Relaxed structures: P-3m1 CaMg2As2(0001) on P63/mmc Na3P(0001)

4 cells of CaMg2As2(0001) on 3 of Na3P(0001), with [2-1-10] along [1-100]; the film is strained by −2.1% and −2.1% in the plane and +1.2% along its normal. The learned potential PET-MAD placed the film on the substrate, for up to three pairs of terminations. DFT then relaxed up to 6 Å on each side of the interface, with the rest of the substrate held and the rest of the film rigid, and the same atoms of each slab alone.

The interface (24 As, 12 Ca, 24 Mg, 54 Na and 18 P atoms), relaxed in r2SCAN+rVV10:
132
Lattice="0 8.4854 0 -7.3486 -4.2427 0 0 0 60.48" pbc="T T F"
Na -4.898 -2.825 7.398
Na -7.347 1.418 7.398
Na -2.448 1.418 7.398
P -2.451 -1.414 8.816
P -4.901 2.829 8.816
P -0.002 2.829 8.816
Na -4.899 0 8.883
Na 0.001 0 8.883
Na -2.449 4.243 8.883
Na -4.906 -2.831 10.329
Na -2.457 1.411 10.329
Na -0.007 5.654 10.329
Na -2.461 -1.415 11.719
Na -4.911 2.828 11.719
Na -0.012 2.828 11.719
P -4.899 -2.829 13.193
Na -4.899 0 13.193
Na 0 0 13.193
P -2.449 1.414 13.193
Na -2.449 4.243 13.193
P 0 5.657 13.193
Na -2.449 -1.414 14.664
Na -4.899 2.829 14.664
Na 0 2.829 14.664
Na -4.899 -2.829 16.089
Na -2.449 1.414 16.089
Na 0 5.657 16.089
P -2.449 -1.414 17.56
Na -4.899 0 17.56
Na 0 0 17.56
P -4.899 2.829 17.56
P 0 2.829 17.56
Na -2.449 4.243 17.56
Na -4.899 -2.829 19.031
Na -2.449 1.414 19.031
Na 0 5.657 19.031
Na -2.449 -1.414 20.456
Na -4.899 2.829 20.456
Na 0 2.829 20.456
P -4.899 -2.829 21.927
Na -4.899 0 21.927
Na 0 0 21.927
P -2.449 1.414 21.927
Na -2.449 4.243 21.927
P 0 5.657 21.927
Na -2.449 -1.414 23.398
Na -4.899 2.829 23.398
Na 0 2.829 23.398
Na -4.899 -2.829 24.824
Na -2.449 1.414 24.824
Na 0 5.657 24.824
P -2.449 -1.414 26.295
Na -4.899 0 26.295
Na 0 0 26.295
P -4.899 2.829 26.295
P 0 2.829 26.295
Na -2.449 4.243 26.295
Na -4.915 -2.783 27.743
Na -7.315 1.419 27.742
Na -2.467 1.394 27.742
Na -0.234 2.723 29.206
Na -4.879 3.109 29.205
Na -2.228 6.941 29.201
Na -4.9 0.027 29.749
P -4.887 -2.813 30.59
P -2.454 1.453 30.592
P -0.012 5.675 30.591
Na -0.002 0.025 31.07
Na -2.448 4.267 31.086
Na -3.072 -0.964 31.946
Na -6.663 -1.062 31.954
Na -4.966 2.11 31.962
Mg -1.69 1.844 33.324
Mg -4.923 4.831 33.331
Mg -0.733 6.142 33.337
As -7.344 -4.211 34.184
Mg -4.892 0.036 34.419
As -3.87 2.372 34.511
As -0.078 3.982 34.505
As -3.378 6.471 34.503
Ca -2.441 4.282 36.246
Ca -6.161 -2.226 36.288
Ca -2.296 0.069 36.286
Ca -6.213 2.268 36.288
As -4.89 0.037 37.986
As -1.213 2.16 38.086
As -4.89 4.276 38.087
As -1.22 6.403 38.086
Mg -7.339 -4.205 38.909
Mg -3.665 -2.083 38.909
Mg -7.339 0.038 38.909
Mg -3.665 2.159 38.909
Mg -4.889 0.037 40.81
Mg -1.215 2.158 40.81
Mg -4.889 4.279 40.81
Mg -1.215 6.401 40.81
As -7.339 -4.206 41.651
As -3.664 -2.084 41.651
As -7.339 0.037 41.651
As -3.664 2.158 41.651
Ca -6.114 -2.084 43.453
Ca -2.44 0.037 43.453
Ca -6.114 2.158 43.453
Ca -2.44 4.28 43.453
As -4.889 0.038 45.255
As -1.215 2.159 45.255
As -4.889 4.281 45.255
As -1.215 6.402 45.255
Mg -7.339 -4.205 46.095
Mg -3.665 -2.083 46.095
Mg -7.339 0.038 46.095
Mg -3.665 2.159 46.095
Mg -4.889 0.037 47.997
Mg -1.215 2.158 47.997
Mg -4.889 4.279 47.997
Mg -1.215 6.401 47.997
As -7.338 -4.207 48.837
As -3.664 -2.086 48.837
As -7.338 0.036 48.837
As -3.664 2.157 48.837
Ca -6.11 -2.084 50.612
Ca -2.436 0.038 50.612
Ca -6.11 2.159 50.612
Ca -2.436 4.28 50.612
As -4.889 0.036 52.463
As -1.215 2.157 52.463
As -4.889 4.279 52.463
As -1.215 6.4 52.463
Mg -7.34 -4.205 53.138
Mg -3.666 -2.084 53.138
Mg -7.34 0.038 53.138
Mg -3.666 2.159 53.138

The strained slab of P-3m1 CaMg2As2(0001) alone (24 As, 12 Ca and 24 Mg atoms), relaxed in r2SCAN+rVV10:
60
Lattice="0 8.4854 0 -7.3486 -4.2427 0 0 0 33.6" pbc="T T F"
Mg -4.893 0.037 7.115
Mg -1.219 2.158 7.115
Mg -4.893 4.279 7.115
Mg -1.219 6.401 7.115
As -7.342 -4.206 7.791
As -3.667 -2.085 7.791
As -7.342 0.036 7.791
As -3.667 2.158 7.791
Ca -6.115 -2.086 9.64
Ca -2.441 0.036 9.64
Ca -6.115 2.157 9.64
Ca -2.441 4.278 9.64
As -4.889 0.035 11.417
As -1.214 2.156 11.417
As -4.889 4.277 11.417
As -1.214 6.399 11.417
Mg -7.339 -4.208 12.256
Mg -3.664 -2.086 12.256
Mg -7.339 0.035 12.256
Mg -3.664 2.156 12.256
Mg -4.888 0.033 14.158
Mg -1.214 2.155 14.158
Mg -4.888 4.276 14.158
Mg -1.214 6.398 14.158
As -7.338 -4.209 14.998
As -3.664 -2.087 14.998
As -7.338 0.034 14.998
As -3.664 2.155 14.998
Ca -6.113 -2.087 16.8
Ca -2.439 0.034 16.8
Ca -6.113 2.155 16.8
Ca -2.439 4.277 16.8
As -4.888 0.035 18.603
As -1.214 2.156 18.603
As -4.888 4.278 18.603
As -1.214 6.399 18.603
Mg -7.339 -4.208 19.443
Mg -3.664 -2.086 19.443
Mg -7.339 0.035 19.443
Mg -3.664 2.156 19.443
Mg -4.888 0.033 21.344
Mg -1.214 2.155 21.344
Mg -4.888 4.276 21.344
Mg -1.214 6.398 21.344
As -7.338 -4.21 22.184
As -3.663 -2.089 22.184
As -7.338 0.033 22.184
As -3.663 2.154 22.184
Ca -6.109 -2.087 23.96
Ca -2.435 0.035 23.96
Ca -6.109 2.156 23.96
Ca -2.435 4.278 23.96
As -4.888 0.033 25.81
As -1.214 2.154 25.81
As -4.888 4.275 25.81
As -1.214 6.397 25.81
Mg -7.339 -4.208 26.485
Mg -3.665 -2.087 26.485
Mg -7.339 0.035 26.485
Mg -3.665 2.156 26.485
